Relaxed structures from a DFT study of the reaction O-H* + AlMe2Cl → O-AlMeCl* + CH4 (first ligand exchange) on hydroxylated monoclinic ZrO2(-111), with 4.5 bridging OH per nm²

They can include metastable forms and reference structures, such as a clean host or a free molecule. Learned potentials proposed many of the starting structures, and made any amorphous part.

A slab (AlCClH14O78Zr36), relaxed in r2SCAN+rVV10 with the first 45 atoms held:
131
Lattice="11.9703 0 0 -4.9808 11.1149 0 0 0 27.5" pbc="T T F"
H 0.136 2.003 6.001
H 6.455 5.707 6.001
H 0.808 9.414 6
H 7.439 2.71 6.131
H 1.79 6.416 6.131
H -3.862 10.115 6.135
O -0.314 2.757 6.399
O 6.005 6.461 6.4
O 0.357 10.167 6.4
O 7.946 3.331 6.665
O 2.297 7.037 6.664
O -3.355 10.739 6.665
O 10.665 0.424 7.316
O 5.014 4.129 7.315
O -0.636 7.834 7.316
O 4.15 0.677 7.63
O 8.146 0.699 7.563
Zr 9.684 2.355 7.648
O -1.501 4.382 7.631
O 2.496 4.404 7.561
Zr 4.033 6.059 7.648
O -3.154 8.109 7.562
O 4.819 8.087 7.63
Zr -1.617 9.764 7.648
Zr 3.741 2.632 8.046
Zr -1.91 6.337 8.046
Zr 4.411 10.042 8.046
Zr 6.226 0.108 8.101
Zr 0.575 3.813 8.1
Zr 6.894 7.518 8.101
O 1.75 2.014 8.175
O 8.07 5.719 8.178
O 2.42 9.424 8.178
Zr 0.501 0.4 8.405
Zr 6.821 4.106 8.405
Zr 1.17 7.811 8.405
O 5.89 2.14 8.743
O 0.24 5.845 8.743
O 6.559 9.55 8.743
O -0.659 2.231 9.026
O 5.661 5.936 9.027
O 0.01 9.641 9.027
O 8.57 3.07 9.241
O 2.919 6.775 9.241
O -2.731 10.48 9.24
O 3.786 3.015 9.976
O -1.863 6.689 9.998
O 4.472 10.427 9.987
O 6.676 0.175 10.303
O 1.02 3.905 10.311
O 7.361 7.585 10.332
O 0.242 0.312 10.542
O 6.57 4.03 10.54
O 0.914 7.727 10.544
Zr 5.557 2.029 10.836
Zr -0.096 5.736 10.846
Zr 6.234 9.436 10.849
O 4.249 0.466 11.045
O 4.924 7.878 11.021
O -1.404 4.163 11.081
Zr -0.273 2.332 11.155
Zr 6.041 6.035 11.177
Zr 0.389 9.742 11.169
Zr 8.612 3.527 11.295
Zr 2.971 7.274 11.256
Zr -2.681 10.957 11.254
O 9.758 1.723 11.442
O 4.082 5.454 11.397
O -1.573 9.125 11.392
Zr 8.422 0.163 11.575
Zr 2.774 3.884 11.567
Zr -2.875 7.557 11.604
O 1.784 1.875 11.866
O 8.108 5.529 11.945
O 2.459 9.297 11.892
O 7.291 1.985 12.043
O 1.648 5.712 12.112
O -3.997 9.398 12.114
O 4.556 2.984 12.393
O 5.225 10.304 12.438
O -1.085 6.62 12.451
O -0.214 2.808 13.201
O 6.092 6.498 13.203
O 0.417 10.129 13.19
O 3.331 7.369 13.395
O -2.311 11.061 13.389
O 8.926 3.558 13.567
O 8.159 0.078 13.681
O 2.442 3.751 13.665
O -3.216 7.443 13.699
Zr 1.551 1.759 14.016
Zr 2.172 9.205 14.038
Zr 7.823 5.454 14.079
O 0.262 0.169 14.25
Zr 4.541 3.251 14.347
Zr 2.156 5.809 14.323
Zr -3.546 9.478 14.329
O 5.64 1.417 14.431
Zr 7.598 1.995 14.427
Zr -1.056 6.981 14.392
O 0.955 7.593 14.371
Zr 5.285 10.651 14.38
O 6.564 3.853 14.528
Zr -1.196 3.631 14.759
O 0.206 5.198 14.816
O 4.17 5.23 14.775
Zr 4.968 7.265 14.787
O -1.475 8.917 14.799
O 6.476 8.901 14.771
Zr -0.705 10.946 14.778
O 9.894 1.566 15.103
O -2.311 5.447 15.08
O 3.993 9.185 15.099
O 3.287 1.783 15.161
O 0.494 2.567 15.709
O 1.107 10.138 15.739
O 6.688 6.332 15.772
O 3.066 6.855 16.045
O -2.673 10.545 16.016
H 1.622 10.848 16.168
H 1.854 0.174 16.429
O 7.636 1.578 16.367
H 0.952 3.004 16.432
H 6.501 5.63 16.405
H 2.625 7.61 16.453
Al 9.307 1.471 16.812
H 5.903 10.549 17.221
Cl 10.021 3.482 17.445
C 5.077 11.045 17.751
H 4.329 10.274 17.949
H 10.483 0.229 18.714

A slab (AlCClH14O78Zr36), relaxed in r2SCAN+rVV10 with the first 45 atoms held:
131
Lattice="11.9703 0 0 -4.9808 11.1149 0 0 0 27.5" pbc="T T F"
H 0.136 2.003 6.001
H 6.455 5.707 6.001
H 0.808 9.414 6
H 7.439 2.711 6.131
H 1.79 6.416 6.131
H -3.862 10.115 6.135
O -0.314 2.757 6.399
O 6.005 6.461 6.4
O 0.357 10.167 6.4
O 7.946 3.331 6.665
O 2.297 7.037 6.664
O -3.355 10.739 6.665
O 10.665 0.424 7.316
O 5.014 4.129 7.315
O -0.636 7.834 7.316
O 4.149 0.677 7.63
O 8.146 0.699 7.563
Zr 9.684 2.355 7.648
O -1.501 4.382 7.631
O 2.496 4.404 7.561
Zr 4.033 6.059 7.648
O -3.155 8.109 7.562
O 4.819 8.087 7.63
Zr -1.617 9.764 7.647
Zr 3.741 2.632 8.046
Zr -1.91 6.337 8.046
Zr 4.411 10.042 8.046
Zr 6.226 0.108 8.101
Zr 0.575 3.813 8.1
Zr 6.894 7.518 8.101
O 1.751 2.014 8.175
O 8.07 5.719 8.178
O 2.42 9.424 8.178
Zr 0.501 0.4 8.405
Zr 6.821 4.106 8.405
Zr 1.17 7.811 8.405
O 5.89 2.14 8.743
O 0.24 5.845 8.743
O 6.559 9.55 8.743
O -0.659 2.231 9.026
O 5.661 5.936 9.027
O 0.01 9.641 9.027
O 8.57 3.07 9.241
O 2.919 6.775 9.241
O -2.731 10.48 9.241
O 3.787 2.984 9.998
O -1.848 6.722 9.987
O 4.456 10.425 9.976
O 6.67 0.2 10.311
O 1.042 3.88 10.332
O 7.345 7.585 10.303
O 0.25 0.325 10.54
O 6.565 4.022 10.544
O 0.911 7.721 10.543
Zr 5.555 2.031 10.846
Zr -0.085 5.731 10.848
Zr 6.227 9.439 10.836
O -1.396 4.173 11.022
O 4.918 7.876 11.045
O 4.246 0.458 11.081
Zr -0.278 2.33 11.177
Zr 6.039 6.037 11.169
Zr 0.397 9.743 11.156
Zr 8.622 3.569 11.256
Zr 2.97 7.253 11.255
Zr -2.688 10.937 11.295
O 9.733 1.75 11.398
O 4.077 5.42 11.392
O -1.543 9.133 11.442
Zr 8.424 0.179 11.567
Zr 2.775 3.852 11.604
Zr -2.879 7.574 11.575
O 1.788 1.824 11.945
O 8.11 5.593 11.892
O 2.453 9.286 11.867
O -4.009 9.395 12.043
O 7.299 2.007 12.112
O 1.654 5.693 12.115
O -1.094 6.6 12.438
O 5.225 10.394 12.393
O 4.565 2.915 12.451
O -0.228 2.795 13.203
O 6.067 6.423 13.191
O 0.454 10.216 13.203
O 8.98 3.664 13.395
O 3.339 7.357 13.39
O -2.375 10.968 13.568
O 8.092 0.046 13.666
O 2.433 3.738 13.7
O -3.141 7.488 13.682
Zr 7.822 5.499 14.037
Zr 2.222 9.17 14.017
Zr 1.504 1.749 14.079
Zr 7.805 2.104 14.324
Zr 2.103 5.774 14.33
O 0.932 7.58 14.251
Zr 5.211 10.662 14.347
Zr 4.593 3.276 14.392
O 6.605 3.888 14.372
Zr -1.034 6.946 14.379
O 6.31 8.827 14.431
Zr -3.704 9.405 14.428
O 0.243 0.149 14.526
O 5.856 1.492 14.817
O 9.82 1.526 14.775
Zr -1.351 3.559 14.787
O 0.156 5.197 14.773
O 4.175 5.212 14.8
Zr 4.946 7.241 14.779
Zr -0.526 11.04 14.761
O 3.34 1.742 15.081
O -2.326 5.48 15.098
O -1.408 8.974 15.109
O 3.959 9.194 15.162
O 6.758 6.432 15.739
O 1.166 9.977 15.711
O 0.366 2.626 15.771
O 8.715 3.15 16.045
O 2.98 6.843 16.016
H 7.272 7.141 16.17
H 0.177 1.923 16.402
H 2.531 7.589 16.429
O -3.669 8.999 16.37
H 1.622 10.416 16.432
H 8.272 3.902 16.453
Al -1.999 8.89 16.819
H -0.248 7.082 17.404
Cl -1.275 10.899 17.447
H -1.876 6.467 17.69
C -1.247 7.357 17.766
H -1.122 7.571 18.831
